Relaxed point defects in Ca2CuO2Cl (R-3m)

Each is one defect in a periodic cell, named by the atoms that it adds and removes. Nearby atoms may have rearranged, and its site needn't be the most stable one. Unless it was free, the lattice is the bulk crystal's, which may come from another functional.

One O vacancy (Ca16Cl8Cu8O15, charge +2), loosely relaxed in r2SCAN:
47
Lattice="-9.3267 3.2309 0 -1.8653 -9.6926 0 3.7307 -2.1539 8.9772" pbc="T T T"
Cu -9.375 -3.392 0.034
Cu -1.876 -3.277 0.037
O -3.778 -6.506 1.777
O -7.509 -6.447 1.799
O -9.343 -3.275 1.832
O -1.897 -3.286 1.84
O -5.628 -3.238 1.797
O -7.53 -0.01 1.795
O -3.801 -0.01 1.802
Ca -5.596 -5.364 2.433
Ca -3.773 -2.179 2.449
Ca -5.673 1.061 2.439
Ca -3.963 -8.545 2.526
Ca -1.926 -5.444 2.472
Ca -7.453 -2.156 2.452
Ca -0.05 -2.406 2.598
Ca -9.165 -5.294 2.67
Cl -1.934 -7.652 4.381
Cl -1.833 -1.053 4.366
Cl 1.777 -1.086 4.418
Cl -5.679 -7.524 4.456
Cl -0.011 -4.391 4.508
Cl -7.426 -4.277 4.516
Cl -3.755 -4.33 4.483
Cl -5.647 -1.054 4.501
Ca -3.754 -0.06 6.412
Ca -1.909 -9.708 6.534
Ca -3.766 -6.463 6.501
Ca -7.53 -6.439 6.456
Ca -1.86 -3.269 6.528
Ca 0.004 -6.445 6.58
Ca -5.586 -3.248 6.553
Ca 1.96 -3.199 6.719
O -0.05 -8.622 7.141
O -3.8 -8.63 7.168
O -5.65 -5.429 7.211
O -1.9 -5.42 7.162
O 1.89 -5.385 7.217
O -3.715 -2.165 7.156
O 0.01 -2.166 7.167
O -5.481 1.146 7.312
Cu -6.167 -7.884 8.573
Cu -0.044 -8.634 8.947
Cu -3.88 -8.568 8.974
Cu -1.898 -5.407 8.967
Cu -3.742 -2.153 8.963
Cu -0.053 -2.162 8.972

One Cl vacancy (Ca16Cl7Cu8O16, charge +1), loosely relaxed in r2SCAN:
47
Lattice="-9.3267 3.2309 0 -1.8653 -9.6926 0 3.7307 -2.1539 8.9772" pbc="T T T"
Cu -7.458 -6.462 0.003
Cu -3.816 -6.446 0.014
Cu -1.86 -3.231 0.003
Cu -3.709 0.044 0
O -1.785 -9.739 1.756
O -7.42 -6.483 1.817
O -3.773 -6.471 1.826
O -9.344 -3.259 1.801
O -1.891 -3.235 1.813
O -5.598 -3.138 1.802
O -7.523 -0.056 1.782
O -3.714 0.049 1.818
Ca -3.645 -8.649 2.315
Ca -5.604 -5.291 2.344
Ca -5.664 1.03 2.313
Ca -1.876 -5.394 2.44
Ca -9.291 -5.399 2.465
Ca -7.5 -2.176 2.493
Ca -0.018 -2.181 2.458
Ca -3.72 -2.113 2.47
Cl -9.246 -7.533 4.476
Cl -1.952 -7.548 4.471
Cl -7.426 -4.387 4.496
Cl -3.775 -4.386 4.472
Cl 0.002 -4.303 4.478
Cl -5.558 -0.998 4.479
Cl -1.892 -0.994 4.464
Ca -1.901 -9.676 6.49
Ca 0.017 -6.43 6.494
Ca -5.603 -3.266 6.486
Ca -1.827 -3.203 6.464
Ca 1.876 -3.222 6.517
Ca -7.549 -6.429 6.643
Ca -3.662 -6.418 6.648
Ca -3.721 -0.095 6.612
O -5.611 -5.431 7.149
O -5.552 1.085 7.121
O -3.771 -8.597 7.163
O -0.081 -8.564 7.189
O 1.892 -5.383 7.167
O -1.805 -5.327 7.173
O -3.727 -2.244 7.157
O 0.019 -2.122 7.168
Cu -7.388 -8.635 8.931
Cu -5.607 -5.42 8.969
Cu -1.847 -5.288 8.976
Cu -3.756 -2.24 8.959

One Cl vacancy (Ca16Cl7Cu8O16, charge -1), relaxed in r2SCAN:
47
Lattice="-9.3267 3.2309 0 -1.8653 -9.6926 0 3.7307 -2.1539 8.9772" pbc="T T T"
O -1.898 -9.668 1.812
O -7.474 -6.462 1.807
O -3.715 -6.459 1.793
O -5.593 -3.274 1.804
O -9.324 -3.221 1.798
O -1.855 -3.237 1.8
O -7.437 0.02 1.81
O -3.731 -0.023 1.806
Ca -9.336 -5.381 2.428
Ca -1.863 -5.388 2.444
Ca -7.445 -2.151 2.413
Ca -3.735 -2.173 2.43
Ca 0.009 -2.137 2.423
Ca -3.784 -8.588 2.539
Ca -5.596 -5.451 2.53
Ca -5.545 1.103 2.53
Cl -1.809 -7.531 4.484
Cl -7.493 -4.254 4.476
Cl -3.696 -4.26 4.483
Cl -0.002 -4.307 4.48
Cl -5.629 -1.124 4.475
Cl -1.836 -1.129 4.482
Cl 1.807 -1.081 4.472
Ca -7.408 -6.485 6.415
Ca -3.783 -6.489 6.431
Ca -3.732 0.068 6.428
Ca -1.856 -9.695 6.527
Ca -0.01 -6.476 6.535
Ca -5.592 -3.211 6.525
Ca -1.883 -3.23 6.549
Ca 1.863 -3.226 6.511
O 0.032 -8.639 7.145
O -3.718 -8.618 7.156
O -5.594 -5.359 7.155
O -1.89 -5.401 7.153
O 1.855 -5.379 7.162
O -0.001 -2.161 7.164
O -3.736 -2.108 7.157
O -5.612 1.078 7.162
Cu 1.846 -11.829 8.974
Cu -3.73 -8.617 8.971
Cu 0.024 -8.629 8.96
Cu -5.6 -5.368 8.964
Cu -1.877 -5.425 8.968
Cu 1.869 -5.386 8.97
Cu 0.009 -2.169 8.976
Cu -3.721 -2.113 8.973

One Ca vacancy (Ca15Cl8Cu8O16, charge -2), relaxed in r2SCAN:
47
Lattice="-9.3267 3.2309 0 -1.8653 -9.6926 0 3.7307 -2.1539 8.9772" pbc="T T T"
Cu -3.573 -6.365 0.046
Cu -7.635 -6.367 0.059
Cu -3.761 -0.153 0.07
O -1.869 -9.695 1.808
O -9.314 -3.253 1.78
O -5.582 -3.225 1.793
O -1.84 -3.233 1.788
O -7.48 -0.006 1.8
O -3.736 -6.476 1.851
O -7.48 -6.447 1.865
O -3.738 0.02 1.876
Ca -5.599 -5.39 2.4
Ca -1.852 -5.398 2.409
Ca -7.458 -2.163 2.407
Ca -3.708 -2.149 2.427
Ca -5.614 1.091 2.432
Ca -3.727 -8.621 2.481
Ca -9.349 -5.39 2.499
Ca 0.002 -2.139 2.482
Cl -5.609 -7.534 4.447
Cl -1.841 -7.478 4.436
Cl -7.438 -4.285 4.438
Cl -3.744 -4.298 4.433
Cl -0.004 -4.322 4.426
Cl -5.611 -1.102 4.443
Cl -1.91 -1.116 4.439
Cl -7.419 2.129 4.443
Ca -7.448 -6.481 6.511
Ca -3.704 -6.508 6.471
Ca -0.007 -6.431 6.523
Ca -5.631 -3.25 6.517
Ca -1.882 -3.201 6.494
Ca 1.838 -3.175 6.488
Ca -3.72 -0.018 6.49
O -5.551 -5.386 7.13
O -1.896 -5.366 7.15
O 1.892 -5.338 7.138
O -3.777 -2.175 7.159
O -5.599 1.054 7.159
O -4.043 -8.461 7.275
O 0.359 -8.405 7.271
O -0.03 -2.508 7.29
Cu -5.568 -5.416 8.942
Cu -1.873 -5.367 8.957
Cu 1.903 -5.348 8.95
Cu -3.758 -2.167 8.967
Cu -5.59 1.063 8.969

One Cu vacancy (Ca16Cl8Cu7O16, charge -1), loosely relaxed in r2SCAN:
47
Lattice="-9.3267 3.2309 0 -1.8653 -9.6926 0 3.7307 -2.1539 8.9772" pbc="T T T"
Cu -7.409 -6.467 0.008
Cu -3.756 -6.405 0.002
Cu -1.915 -3.276 0.006
Cu -7.445 -0.057 0.003
O -7.45 -6.485 1.814
O -3.723 -6.434 1.809
O -9.321 -3.214 1.804
O -5.601 -3.24 1.809
O -1.891 -3.236 1.812
O -7.446 -0.011 1.81
O -3.753 -0.009 1.801
O -1.875 -9.69 1.938
Ca -3.689 -8.641 2.398
Ca -9.382 -5.42 2.398
Ca -0.003 -2.093 2.406
Ca -5.601 -5.395 2.467
Ca -1.855 -5.38 2.465
Ca -7.461 -2.157 2.474
Ca -3.74 -2.149 2.461
Ca -5.598 1.07 2.495
Cl -5.556 -7.527 4.472
Cl -1.861 -7.496 4.506
Cl -7.468 -4.318 4.486
Cl -3.732 -4.305 4.491
Cl 0.005 -4.294 4.494
Cl -5.602 -1.117 4.475
Cl -1.911 -1.089 4.51
Cl 1.865 -1.077 4.491
Ca -1.871 -9.686 6.484
Ca -3.721 -6.462 6.519
Ca 0.001 -6.461 6.506
Ca -5.614 -3.236 6.515
Ca -1.864 -3.214 6.514
Ca -7.465 -6.516 6.576
Ca 1.922 -3.193 6.585
Ca -3.773 0.02 6.584
O -5.583 1.079 7.043
O -3.713 -8.603 7.178
O -0.024 -8.605 7.172
O -5.573 -5.381 7.169
O -1.858 -5.371 7.165
O 1.857 -5.397 7.177
O -3.746 -2.185 7.174
O -0.012 -2.13 7.166
Cu -1.862 -5.383 8.975
Cu -5.55 -5.338 8.975
Cu -0.054 -2.146 8.971

One interstitial O atom (Ca16Cl8Cu8O17, charge -2), relaxed in r2SCAN:
49
Lattice="-9.3267 3.2309 0 -1.8653 -9.6926 0 3.7307 -2.1539 8.9772" pbc="T T T"
Cu -7.408 -6.459 0.01
Cu -2.28 -3.049 0.01
Cu -3.722 -0.019 0.003
Cu -9.404 -3.668 0.083
Cu -7.088 0.189 0.087
O -9.362 -1.113 0.693
O -5.699 -3.177 1.725
O -1.856 -9.824 1.779
O -7.336 -6.455 1.823
O -3.719 -6.445 1.766
O -2.235 -3.078 1.832
O -3.658 0.051 1.819
O -9.418 -3.611 1.902
O -7.181 0.148 1.903
Ca -0.049 -2.414 2.004
Ca -7.702 -2.09 2.027
Ca -1.746 -5.285 2.08
Ca -3.632 -8.616 2.416
Ca -5.541 -5.286 2.469
Ca -9.296 -5.625 2.574
Ca -3.943 -2.053 2.591
Ca -5.433 1.144 2.613
Cl -0.003 -4.303 4.33
Cl -1.887 -7.59 4.501
Cl -5.506 -7.5 4.52
Cl -7.434 -4.345 4.505
Cl -3.736 -4.313 4.512
Cl -1.856 -1.046 4.505
Cl 1.871 -1.126 4.567
Cl -5.591 -1.04 4.601
Ca 0.019 -6.469 6.374
Ca -1.859 -3.219 6.424
Ca -1.87 -9.706 6.513
Ca -7.46 -6.45 6.484
Ca -3.713 -6.443 6.508
Ca 1.87 -3.234 6.487
Ca -3.704 0 6.522
O -0.008 -8.598 7.137
O -1.816 -5.372 7.086
O -3.704 -8.598 7.172
O 1.741 -5.335 7.19
O 0.001 -2.17 7.157
O -5.586 1.084 7.151
O -5.597 -5.528 7.261
O -3.59 -2.098 7.26
Ca -5.593 -3.239 7.473
Cu -0.024 -8.603 8.941
Cu -1.799 -5.351 8.899
Cu -7.411 -8.613 8.957

One interstitial Cl atom (Ca16Cl9Cu8O16, charge +1), loosely relaxed in r2SCAN:
49
Lattice="-9.3267 3.2309 0 -1.8653 -9.6926 0 3.7307 -2.1539 8.9772" pbc="T T T"
Cu -9.367 -3.249 0.027
Cu -1.858 -3.225 0
Cu -5.421 -2.992 0.046
Cu -0.067 0.018 0.046
O -7.568 -6.402 1.6
O -1.916 -9.664 1.842
O -3.726 -6.458 1.758
O -9.345 -3.242 1.823
O -1.899 -3.237 1.808
O -5.578 -3.083 1.831
O -7.564 -0.083 1.77
O -3.72 0.014 1.789
Ca -5.606 -5.285 2.136
Ca -5.69 1.042 2.136
Ca -0.04 -2.15 2.437
Ca -3.76 -8.578 2.503
Ca -9.383 -5.373 2.515
Ca -1.881 -5.382 2.467
Ca -7.499 -2.174 2.536
Ca -3.694 -2.108 2.535
Cl -6.167 -7.208 3.955
Cl -7.486 -4.278 4.447
Cl 1.813 -1.121 4.426
Cl -1.797 -7.47 4.526
Cl -3.767 -4.402 4.478
Cl 0.01 -4.306 4.467
Cl -1.854 -1.14 4.497
Cl -5.546 -1.009 4.52
Cl -4.762 -8.028 5.599
Ca -1.744 -9.701 6.382
Ca -5.678 -3.311 6.391
Ca -1.76 -3.18 6.406
Ca -7.441 -6.535 6.5
Ca 0.091 -6.475 6.5
Ca 1.828 -3.237 6.474
Ca -3.555 -6.075 6.838
Ca -3.968 -0.35 6.86
O -3.699 -8.635 7.059
O 0.056 -8.638 7.134
O -5.638 -5.388 7.199
O 1.922 -5.367 7.167
O -1.597 -5.226 7.23
O -3.747 -2.503 7.167
O 0.028 -2.082 7.161
O -5.661 1.029 7.221
Cu -4.023 -8.451 8.824
Cu 0.068 -8.641 8.935
Cu -3.793 -2.452 8.966
Cu 0.043 -2.128 8.963

One interstitial Cl atom (Ca16Cl9Cu8O16, charge -1), relaxed in r2SCAN:
49
Lattice="-9.3267 3.2309 0 -1.8653 -9.6926 0 3.7307 -2.1539 8.9772" pbc="T T T"
Cu -11.16 -6.453 0.005
Cu -7.444 -6.456 0.021
Cu -3.73 -6.457 0.002
Cu -9.341 -3.632 0.023
Cu -5.557 -3.214 0.005
Cu -2.24 -3.065 0.008
Cu -3.727 -0.015 0.001
Cu -7.115 0.182 0.022
Cl -9.339 -1.084 0.355
O -1.864 -9.768 1.814
O -3.715 -6.455 1.812
O -7.381 -6.447 1.834
O -5.659 -3.21 1.816
O -3.677 0.034 1.816
O -9.354 -3.502 1.871
O -2.123 -3.134 1.859
O -7.247 0.114 1.87
Ca -1.824 -5.363 2.315
Ca -0.029 -2.256 2.286
Ca -7.55 -2.136 2.304
Ca -3.678 -8.62 2.447
Ca -9.306 -5.542 2.546
Ca -5.56 -5.344 2.481
Ca -3.857 -2.077 2.557
Ca -5.475 1.132 2.55
Cl -0.017 -4.308 4.388
Cl -5.542 -7.534 4.514
Cl -1.879 -7.549 4.502
Cl -7.432 -4.307 4.532
Cl -3.747 -4.316 4.537
Cl -1.834 -1.058 4.493
Cl 1.86 -1.117 4.538
Cl -5.621 -1.088 4.568
Ca -1.867 -9.698 6.533
Ca -7.467 -6.479 6.515
Ca -3.712 -6.469 6.536
Ca -0.022 -6.47 6.472
Ca -1.846 -3.229 6.486
Ca 1.86 -3.228 6.524
Ca -3.707 0.012 6.529
Ca -5.597 -3.236 6.666
O -3.709 -8.614 7.184
O -0.002 -8.614 7.172
O -5.598 -5.495 7.175
O -1.851 -5.374 7.168
O 1.756 -5.347 7.156
O 0.003 -2.154 7.161
O -3.631 -2.109 7.171
O -5.592 1.067 7.173

One interstitial Ca atom (Ca17Cl8Cu8O16, charge +2), loosely relaxed in r2SCAN:
49
Lattice="-9.3267 3.2309 0 -1.8653 -9.6926 0 3.7307 -2.1539 8.9772" pbc="T T T"
O -1.908 -9.642 1.545
O -1.799 -3.1 1.611
O -3.56 0.005 1.606
O -7.538 -6.457 1.726
O -3.743 -6.486 1.742
O -9.379 -3.273 1.709
O -5.56 -3.231 1.698
O -7.387 0 1.715
Ca -5.63 -5.381 2.34
Ca -1.884 -5.336 2.291
Ca -7.463 -2.192 2.28
Ca -5.525 1.079 2.344
Ca -3.721 -2.164 2.389
Ca 0.105 -2.143 2.39
Ca -9.346 -5.362 2.512
Ca -3.713 -8.521 2.635
Cl -0.052 -4.358 4.285
Cl -5.555 -1.109 4.331
Cl -5.664 -7.56 4.422
Cl -7.462 -4.304 4.407
Cl -3.739 -4.339 4.368
Cl -1.844 -1.101 4.395
Cl -7.485 2.161 4.378
Cl -1.867 -7.543 4.471
Ca 1.815 -3.32 6.031
Ca -7.531 -6.507 6.392
Ca -5.59 -3.296 6.432
Ca -1.884 -3.294 6.36
Ca -3.828 -0.065 6.418
Ca -1.945 -9.739 6.483
Ca -3.766 -6.492 6.467
Ca -0.023 -6.52 6.451
O 1.864 -5.35 7.001
O -3.849 -8.666 7.106
O -0.056 -8.693 7.113
O -5.672 -5.462 7.09
O -1.874 -5.418 7.067
O 0.061 -2.266 7.076
O -3.721 -2.207 7.076
O -5.742 1.019 7.234
Cu -6.507 -8.104 8.838
Cu 1.86 -5.424 8.796
Cu -0.417 -2.182 8.842
Cu -0.016 -8.7 8.915
Cu -3.987 -8.61 8.905
Cu -5.713 -5.61 8.889
Cu -1.823 -5.361 8.87
Cu -3.599 -2.168 8.882
Ca 2.186 -2.608 8.957

O in place of one Cl atom (Ca16Cl7Cu8O17, charge -1), loosely relaxed in r2SCAN:
48
Lattice="-9.3267 3.2309 0 -1.8653 -9.6926 0 3.7307 -2.1539 8.9772" pbc="T T T"
Cu -1.942 -9.623 0.007
Cu -7.468 -6.459 0.006
Cu -3.742 -0.007 0.066
O -9.308 -3.205 1.708
O -1.976 -9.618 1.826
O -7.477 -6.468 1.824
O -3.718 -6.478 1.81
O -5.605 -3.363 1.816
O -1.836 -3.238 1.803
O -7.364 0.085 1.814
O -3.744 -0.027 1.872
Ca -7.424 -2.125 2.345
Ca -9.363 -5.366 2.361
Ca -1.845 -5.399 2.416
Ca -3.753 -2.208 2.396
Ca 0.033 -2.103 2.396
Ca -3.888 -8.539 2.739
Ca -5.598 -5.558 2.683
Ca -5.449 1.167 2.738
O -5.6 -7.557 4.403
Cl -1.792 -7.539 4.48
Cl -3.697 -4.257 4.481
Cl 0.002 -4.308 4.481
Cl -7.499 -4.247 4.459
Cl -5.629 -1.136 4.482
Cl -1.827 -1.147 4.503
Cl 1.798 -1.07 4.487
Ca -7.345 -6.524 6.256
Ca -3.838 -6.548 6.252
Ca -3.725 0.167 6.275
Ca 1.855 -3.219 6.545
Ca -1.841 -9.702 6.595
Ca -0.025 -6.504 6.561
Ca -1.899 -3.255 6.61
Ca -5.569 -3.174 6.558
O 0.102 -8.684 7.145
O -5.58 -5.37 7.058
O -3.719 -2.019 7.149
O -3.727 -8.606 7.16
O -1.959 -5.468 7.153
O 1.844 -5.381 7.168
O -0.013 -2.174 7.228
O -5.598 1.099 7.159
Cu -5.585 -5.383 8.868
Cu 0.081 -8.677 8.967
Cu -1.924 -5.528 8.974
Cu 1.872 -5.387 8.975
Cu -3.666 -2.009 8.972

Cl in place of one O atom (Ca16Cl9Cu8O15, charge +1), loosely relaxed in r2SCAN:
48
Lattice="-9.3267 3.2309 0 -1.8653 -9.6926 0 3.7307 -2.1539 8.9772" pbc="T T T"
Cu -3.741 -6.514 0.004
Cu -7.482 -6.429 0.005
Cu -1.841 -3.252 0.004
Cu -9.295 -3.23 0.007
Cu -5.599 -3.228 0.001
Cu -3.745 0.009 0.002
Cl -1.857 -9.705 1.735
O -3.751 -6.503 1.812
O -7.43 -6.415 1.82
O -1.872 -3.303 1.815
O -9.273 -3.214 1.821
O -5.567 -3.222 1.803
O -7.499 -0.004 1.809
O -3.789 0.019 1.815
Ca -1.879 -5.462 2.443
Ca -5.548 -5.343 2.443
Ca -3.713 -2.153 2.439
Ca -7.395 -2.14 2.436
Ca -5.661 1.106 2.427
Ca -4.003 -8.504 2.656
Ca -9.068 -5.226 2.672
Ca -0.035 -2.471 2.668
Cl -5.59 -1.083 4.44
Cl -1.874 -7.56 4.492
Cl -5.67 -7.452 4.499
Cl -0.01 -4.437 4.541
Cl -3.71 -4.311 4.488
Cl -7.372 -4.237 4.543
Cl -1.859 -1.089 4.471
Cl 1.823 -1.063 4.451
Ca 1.834 -3.255 6.441
Ca -3.699 -0.016 6.422
Ca -3.74 -6.454 6.54
Ca -7.466 -6.407 6.475
Ca -1.88 -9.699 6.551
Ca -0.006 -6.471 6.607
Ca -5.571 -3.209 6.555
Ca -1.876 -3.237 6.554
O -5.596 1.083 6.9
O -3.755 -8.615 7.171
O -0.006 -8.637 7.176
O -5.602 -5.372 7.18
O -1.878 -5.387 7.177
O 1.876 -5.374 7.177
O 0.006 -2.168 7.169
O -3.716 -2.119 7.171
Cu -5.58 1.068 8.663
Cu -3.746 -2.126 8.975

Ca in place of one Cu atom (Ca17Cl8Cu7O16, charge +1), relaxed in r2SCAN:
48
Lattice="-9.3267 3.2309 0 -1.8653 -9.6926 0 3.7307 -2.1539 8.9772" pbc="T T T"
Cu -3.724 -6.569 0.049
Cu -5.574 -3.224 0.001
Ca -1.012 -0.161 0.007
Cu -7.464 0.007 0.011
O -7.473 -6.458 1.804
O -9.359 -3.235 1.793
O -5.568 -3.233 1.803
O -1.814 -3.167 1.759
O -7.453 0.012 1.818
O -3.621 0.027 1.793
O -1.96 -9.698 1.923
O -3.729 -6.526 1.851
Ca -9.372 -5.396 2.434
Ca -1.877 -5.362 2.416
Ca -7.464 -2.175 2.402
Ca -5.564 1.081 2.418
Ca -5.601 -5.385 2.453
Ca -3.709 -2.153 2.451
Ca 0.039 -2.16 2.592
Ca -3.734 -8.573 2.794
Cl -9.32 -7.484 4.449
Cl -0.059 -4.364 4.442
Cl -5.549 -1.1 4.407
Cl -5.631 -7.512 4.516
Cl -7.476 -4.288 4.477
Cl -3.713 -4.308 4.481
Cl -1.818 -7.504 4.566
Cl -1.883 -1.12 4.571
Ca 1.837 -3.273 6.151
Ca -7.453 -6.462 6.441
Ca -1.869 -9.699 6.549
Ca -5.586 -3.23 6.497
Ca -3.777 0.017 6.538
Ca 0.022 -6.485 6.573
Ca -3.727 -6.449 6.555
Ca -1.863 -3.234 6.552
O 1.889 -5.308 7.134
O -5.704 1.057 7.056
O 0.02 -8.668 7.224
O -3.746 -8.619 7.17
O -5.614 -5.377 7.163
O -1.841 -5.385 7.175
O 0.089 -2.196 7.171
O -3.736 -2.147 7.183
Cu 1.909 -5.313 8.936
Cu -3.724 -8.619 8.976
Cu -5.633 -5.378 8.967
Cu -0.067 -2.155 8.972

Cu in place of one Ca atom (Ca15Cl8Cu9O16, charge -1), loosely relaxed in r2SCAN:
48
Lattice="-9.3267 3.2309 0 -1.8653 -9.6926 0 3.7307 -2.1539 8.9772" pbc="T T T"
Cu -7.488 -6.416 0.019
Cu -3.707 -6.437 0.002
Cu -3.717 -0.045 0.024
O -1.872 -9.681 1.794
O -3.736 -6.451 1.806
O -7.49 -6.427 1.823
O -9.325 -3.237 1.75
O -5.607 -3.223 1.758
O -1.858 -3.219 1.766
O -7.483 0.007 1.781
O -3.742 0.051 1.837
Ca -5.603 -5.371 2.427
Ca -1.86 -5.375 2.414
Ca -7.472 -2.15 2.409
Ca -3.727 -2.128 2.402
Ca -5.62 1.102 2.441
Ca -3.73 -8.604 2.48
Ca -9.357 -5.37 2.499
Ca -0.01 -2.13 2.471
Cl -1.876 -7.452 4.415
Cl -3.765 -4.277 4.445
Cl 0.001 -4.293 4.431
Cl -5.608 -1.084 4.446
Cl -1.899 -1.087 4.431
Cl -7.448 2.135 4.449
Cl -5.609 -7.511 4.48
Cl -7.478 -4.287 4.471
Ca -7.552 -6.475 6.484
Ca -3.741 -6.435 6.457
Ca -0.05 -6.403 6.478
Ca -5.61 -3.23 6.494
Ca 1.879 -3.19 6.49
Ca -1.847 -3.139 6.473
Ca -3.663 0.006 6.472
O -5.648 -5.404 7.111
O 1.859 -5.388 7.127
O -1.919 -5.32 7.115
O -3.761 -2.129 7.148
O -3.711 -8.583 7.183
O -0.021 -8.567 7.167
O 0.02 -2.388 7.24
O -5.533 1.082 7.155
Cu -1.864 -8.817 7.28
Cu -5.622 -5.422 8.92
Cu -1.897 -5.367 8.924
Cu 1.878 -5.393 8.935
Cu -7.42 -8.615 8.965
Cu -3.747 -2.137 8.953
